Relaxed surfaces of CoZn (P4/mmm)

Miller indices refer to the conventional cell with roughly a = 2.5 Å, c = 3.8 Å. A slab's termination, or an adsorbate's site, needn't be the most stable one. Unless it was free, the lattice is the bulk crystal's, which may come from another functional.

A (101) slab (10 Co and 10 Zn atoms), relaxed in r2SCAN:
20
Lattice="2.5137 0 0 0 9.1368 0 0 0 22.4158" pbc="T T F"
Zn 1.257 2.239 6.86
Zn 1.257 6.807 6.86
Co 0 4.506 7.138
Co 0 9.074 7.138
Zn 1.257 0.925 9.114
Co 0 3.181 9.104
Zn 1.257 5.493 9.114
Co 0 7.75 9.104
Co 0 1.802 11.208
Zn 1.257 4.086 11.208
Co 0 6.371 11.208
Zn 1.257 8.655 11.208
Co 0 0.423 13.312
Zn 1.257 2.68 13.302
Co 0 4.992 13.312
Zn 1.257 7.248 13.302
Co 0 3.667 15.277
Co 0 8.235 15.277
Zn 1.257 1.365 15.555
Zn 1.257 5.934 15.555

A (100) slab (10 Co and 10 Zn atoms), relaxed in r2SCAN:
20
Lattice="2.5137 0 0 0 7.6294 0 0 0 26.5883" pbc="T T F"
Co 0 3.815 7.401
Zn 1.257 1.74 8.133
Zn 1.257 5.889 8.133
Co 0 0 9.524
Co 0 3.815 9.603
Zn 1.257 1.896 10.744
Zn 1.257 5.734 10.744
Co 0 0 12.032
Co 0 3.815 12.066
Zn 1.257 1.907 13.294
Zn 1.257 5.722 13.294
Co 0 0 14.522
Co 0 3.815 14.556
Zn 1.257 1.919 15.844
Zn 1.257 5.711 15.844
Co 0 0 16.985
Co 0 3.815 17.064
Zn 1.257 2.074 18.454
Zn 1.257 5.555 18.454
Co 0 0 19.186

A (201) slab (20 Co and 20 Zn atoms, net moment 0.8 μB), relaxed in r2SCAN:
40
Lattice="2.5137 0 0 0 16.0656 0 0 0 25.9571" pbc="T T F"
Co 0 3.323 7.265
Zn 1.257 1.149 7.417
Zn 1.257 9.521 7.699
Co 0 15.168 8.349
Co 0 7.356 8.368
Zn 1.257 5.124 8.554
Zn 1.257 12.947 8.617
Co 0 2.821 9.426
Co 0 10.879 9.439
Zn 1.257 0.635 9.963
Zn 1.257 8.717 10.105
Co 0 6.474 10.572
Co 0 14.455 10.582
Zn 1.257 4.29 11.107
Zn 1.257 12.294 11.168
Co 0 2.042 11.776
Co 0 10.109 11.835
Zn 1.257 7.862 12.438
Zn 1.257 15.886 12.358
Co 0 5.673 12.979
Co 0 13.706 12.979
Zn 1.257 3.484 13.52
Zn 1.257 11.525 13.599
Co 0 1.237 14.122
Co 0 9.304 14.181
Zn 1.257 15.118 14.789
Zn 1.257 7.056 14.85
Co 0 4.872 15.385
Co 0 12.957 15.375
Zn 1.257 2.629 15.852
Zn 1.257 10.711 15.994
Co 0 0.467 16.518
Co 0 8.525 16.531
Zn 1.257 14.464 17.34
Zn 1.257 6.222 17.404
Co 0 3.99 17.59
Co 0 12.243 17.608
Zn 1.257 1.825 18.258
Zn 1.257 10.197 18.54
Co 0 8.023 18.692

A (110) slab (12 Co and 12 Zn atoms), relaxed in r2SCAN:
24
Lattice="3.5549 0 0 0 7.6294 0 0 0 22.9071" pbc="T T F"
Zn 1.777 1.907 6.899
Zn 1.777 5.722 6.899
Co 0 0 7.161
Co 0 3.815 7.161
Co 1.777 0 8.754
Zn 0 1.907 8.772
Co 1.777 3.815 8.754
Zn 0 5.722 8.772
Co 0 0 10.548
Co 0 3.815 10.548
Zn 1.777 1.907 10.562
Zn 1.777 5.722 10.562
Zn 0 1.907 12.345
Zn 0 5.722 12.345
Co 1.777 0 12.359
Co 1.777 3.815 12.359
Zn 1.777 1.907 14.135
Zn 1.777 5.722 14.135
Co 0 0 14.153
Co 0 3.815 14.153
Co 1.777 0 15.746
Co 1.777 3.815 15.746
Zn 0 1.907 16.008
Zn 0 5.722 16.008
